Relaxed structures: Fm-3m Co(111) on F-43m ZnS(111)A

9 cells of Co(111) on 4 of ZnS(111)A, with [01-1] along [10-1]; the film is strained by +2.2% and +2.2% in the plane and −2.5% along its normal. The learned potential PET-MAD placed the film on the substrate, for up to three pairs of terminations. DFT then relaxed up to 6 Å on each side of the interface, with the rest of the substrate held and the rest of the film rigid, and the same atoms of each slab alone.

The interface (Co54S32Zn32), relaxed in r2SCAN+rVV10:
118
Lattice="7.595 0 0 -3.7975 6.5775 0 0 0 48" pbc="T T F"
S 1.9 1.062 6.528
S -0.032 4.409 6.531
S 3.834 4.409 6.529
Zn -1.897 5.488 7.403
Zn 0.385 2.419 7.462
Zn 3.415 2.419 7.46
Zn 1.9 5.043 7.461
S -0.017 2.185 9.726
S 3.81 2.186 9.725
S -1.898 5.483 9.748
S 1.898 5.5 9.725
Zn -1.901 3.311 10.505
Zn 1.896 3.291 10.517
Zn -3.78 6.568 10.505
Zn -0.018 6.57 10.504
S 0 0 12.834
S 3.798 0 12.834
S -1.899 3.289 12.834
S 1.899 3.289 12.834
Zn 1.899 1.096 13.609
Zn 5.696 1.096 13.609
Zn 0 4.385 13.609
Zn 3.797 4.385 13.609
S 1.899 1.096 15.934
S 5.696 1.096 15.934
S 0 4.385 15.934
S 3.797 4.385 15.934
Zn 0 2.192 16.709
Zn 3.797 2.192 16.709
Zn -1.899 5.481 16.709
Zn 1.899 5.481 16.709
S 0 2.192 19.035
S 3.797 2.192 19.035
S -1.899 5.481 19.035
S 1.899 5.481 19.035
Zn 0 0 19.81
Zn 3.798 0 19.81
Zn -1.899 3.289 19.81
Zn 1.899 3.289 19.81
S 0 0 22.136
S 3.798 0 22.136
S -1.899 3.289 22.136
S 1.899 3.289 22.136
Zn 1.899 1.096 22.911
Zn 5.696 1.096 22.911
Zn 0 4.385 22.911
Zn 3.797 4.385 22.911
S 1.891 1.096 25.218
S 5.702 1.097 25.217
S -0.002 4.371 25.217
S 3.797 4.381 25.246
Zn -0.001 2.187 25.988
Zn 3.797 2.17 25.983
Zn -1.883 5.486 25.982
Zn 1.88 5.486 25.978
S 3.795 2.105 28.282
S -0.003 2.186 28.343
S -1.827 5.515 28.279
S 1.819 5.519 28.275
Zn -0.003 0.004 29.131
Zn -1.891 3.276 29.145
Zn 1.885 3.278 29.137
Zn -0.004 6.574 29.327
S 3.787 4.386 30.32
Co 3.788 1.445 31.592
Co 1.238 1.474 31.616
Co 6.336 1.474 31.614
Co -0.011 3.637 31.614
Co -1.26 5.857 31.592
Co 1.24 5.857 31.593
Co 2.415 3.594 31.712
Co 5.16 3.595 31.714
Co 3.788 5.971 31.712
Co 3.788 0.002 33.545
Co -0.01 2.195 33.541
Co 1.288 0.01 33.59
Co 6.287 0.01 33.589
Co 2.531 2.163 33.59
Co 5.042 2.161 33.589
Co -1.253 4.414 33.59
Co 1.233 4.411 33.589
Co 3.787 4.388 33.61
Co -0.009 0.734 35.585
Co 2.529 0.729 35.596
Co 5.048 0.729 35.596
Co -1.274 2.924 35.584
Co 1.256 2.924 35.585
Co 3.788 2.923 35.595
Co -2.539 5.119 35.595
Co -0.009 5.125 35.596
Co 2.52 5.119 35.595
Co 1.258 1.463 37.581
Co 3.789 1.463 37.581
Co 6.321 1.463 37.581
Co -0.008 3.655 37.581
Co 2.523 3.655 37.581
Co 5.055 3.655 37.581
Co -1.274 5.848 37.581
Co 1.258 5.848 37.581
Co 3.789 5.848 37.581
Co 1.258 0.001 39.554
Co 3.789 0.001 39.554
Co 6.321 0.001 39.554
Co -0.008 2.194 39.554
Co 2.524 2.194 39.554
Co 5.055 2.194 39.554
Co -1.274 4.386 39.554
Co 1.258 4.386 39.554
Co 3.789 4.386 39.554
Co -0.008 0.732 41.526
Co 2.524 0.732 41.526
Co 5.055 0.732 41.526
Co -1.274 2.924 41.526
Co 1.258 2.924 41.526
Co 3.789 2.924 41.526
Co -2.54 5.117 41.526
Co -0.008 5.117 41.526
Co 2.524 5.117 41.526

The strained slab of Fm-3m Co(111) alone (Co54), relaxed in r2SCAN+rVV10:
54
Lattice="7.595 0 0 -3.7975 6.5775 0 0 0 23.04" pbc="T T F"
Co 1.255 1.465 6.593
Co 3.787 1.465 6.593
Co 6.318 1.465 6.593
Co -0.011 3.657 6.593
Co 2.521 3.657 6.593
Co 5.052 3.657 6.593
Co -1.277 5.85 6.593
Co 1.255 5.85 6.593
Co 3.787 5.85 6.593
Co 1.256 0.003 8.501
Co 3.787 0.003 8.501
Co 6.319 0.003 8.501
Co -0.01 2.195 8.501
Co 2.521 2.195 8.501
Co 5.053 2.195 8.501
Co -1.276 4.388 8.501
Co 1.256 4.388 8.501
Co 3.787 4.388 8.501
Co -0.011 0.734 10.519
Co 2.521 0.734 10.518
Co 5.053 0.734 10.519
Co -1.276 2.926 10.519
Co 1.255 2.926 10.519
Co 3.787 2.926 10.518
Co -2.542 5.119 10.518
Co -0.011 5.119 10.518
Co 2.521 5.119 10.518
Co 1.255 1.464 12.506
Co 3.787 1.464 12.506
Co 6.319 1.464 12.506
Co -0.01 3.657 12.506
Co 2.521 3.657 12.506
Co 5.053 3.657 12.506
Co -1.276 5.849 12.506
Co 1.255 5.849 12.506
Co 3.787 5.849 12.506
Co 1.255 0.003 14.479
Co 3.787 0.003 14.479
Co 6.319 0.003 14.479
Co -0.01 2.195 14.479
Co 2.521 2.195 14.479
Co 5.053 2.195 14.479
Co -1.276 4.388 14.479
Co 1.255 4.388 14.479
Co 3.787 4.388 14.479
Co -0.01 0.734 16.451
Co 2.521 0.734 16.451
Co 5.053 0.734 16.451
Co -1.276 2.926 16.451
Co 1.255 2.926 16.451
Co 3.787 2.926 16.451
Co -2.542 5.119 16.451
Co -0.011 5.119 16.451
Co 2.521 5.119 16.451

The interface (Co54S32Zn32), relaxed in r2SCAN+rVV10:
118
Lattice="7.595 0 0 -3.7975 6.5775 0 0 0 48" pbc="T T F"
Zn -0.002 6.574 6.675
S 3.798 4.388 7.408
S 1.969 1.057 7.493
S 5.622 1.058 7.485
S 0.003 4.468 7.506
Zn -0.002 2.191 8.076
Zn 3.796 2.352 8.388
Zn -2.036 5.405 8.393
Zn 2.04 5.409 8.391
S 0 2.194 10.483
S 3.797 2.2 10.686
S -1.904 5.479 10.692
S 1.905 5.481 10.689
Zn 0.001 0.033 11.403
Zn 3.798 0.003 11.409
Zn -1.873 3.274 11.402
Zn 1.873 3.276 11.401
S 0 0 13.728
S 3.798 0 13.728
S -1.899 3.289 13.728
S 1.899 3.289 13.728
Zn 1.899 1.096 14.503
Zn 5.696 1.096 14.503
Zn 0 4.385 14.503
Zn 3.797 4.385 14.503
S 1.899 1.096 16.828
S 5.696 1.096 16.828
S 0 4.385 16.828
S 3.797 4.385 16.828
Zn 0 2.192 17.604
Zn 3.797 2.192 17.604
Zn -1.899 5.481 17.604
Zn 1.899 5.481 17.604
S 0 2.192 19.929
S 3.797 2.192 19.929
S -1.899 5.481 19.929
S 1.899 5.481 19.929
Zn 0 0 20.704
Zn 3.798 0 20.704
Zn -1.899 3.289 20.704
Zn 1.899 3.289 20.704
S 0 0 23.03
S 3.798 0 23.03
S -1.899 3.289 23.03
S 1.899 3.289 23.03
Zn 1.899 1.096 23.805
Zn 5.696 1.096 23.805
Zn 0 4.385 23.805
Zn 3.797 4.385 23.805
S 1.862 1.08 26.087
S 5.747 1.083 26.086
S 3.806 4.43 26.082
S 0.007 4.386 26.151
Zn 3.804 2.192 26.557
Zn 0.008 2.191 26.947
Zn -1.896 5.488 26.917
Zn 1.912 5.489 26.908
S 3.813 2.209 28.832
S -2.037 5.623 29.25
S 2.106 5.633 29.235
S 0.027 2.075 29.29
Zn -1.9 3.338 29.532
Zn 1.936 3.357 29.532
Zn 0.034 6.574 29.534
Co 3.842 2.305 31.447
Co 0.052 0.123 31.638
Co 2.544 0.095 31.626
Co 5.15 0.096 31.617
Co -1.175 2.286 31.619
Co 1.274 2.285 31.627
Co -2.481 4.548 31.602
Co 2.581 4.547 31.601
Co 0.05 4.505 31.661
Co 1.317 0.85 33.537
Co 3.852 0.876 33.474
Co 6.384 0.85 33.531
Co 0.052 3.047 33.531
Co 2.605 3.036 33.472
Co 5.096 3.034 33.47
Co -1.217 5.235 33.527
Co 1.324 5.238 33.523
Co 3.85 5.234 33.524
Co 0.056 1.588 35.539
Co 2.594 1.589 35.517
Co 5.115 1.589 35.517
Co -1.216 3.775 35.529
Co 1.329 3.775 35.528
Co 3.855 3.772 35.516
Co -2.473 5.968 35.537
Co 0.056 5.977 35.526
Co 2.587 5.969 35.536
Co 0.059 0.123 37.517
Co 2.59 0.123 37.517
Co 5.122 0.123 37.517
Co -1.207 2.316 37.517
Co 1.324 2.316 37.517
Co 3.856 2.316 37.517
Co -2.473 4.508 37.517
Co 0.059 4.508 37.517
Co 2.59 4.508 37.517
Co 1.325 0.854 39.49
Co 3.856 0.854 39.49
Co 6.388 0.854 39.49
Co 0.059 3.046 39.49
Co 2.59 3.046 39.49
Co 5.122 3.046 39.49
Co -1.207 5.239 39.49
Co 1.324 5.239 39.49
Co 3.856 5.239 39.49
Co 0.059 1.585 41.462
Co 2.59 1.585 41.462
Co 5.122 1.585 41.462
Co -1.207 3.777 41.462
Co 1.325 3.777 41.462
Co 3.856 3.777 41.462
Co -2.473 5.97 41.462
Co 0.059 5.97 41.462
Co 2.59 5.97 41.462
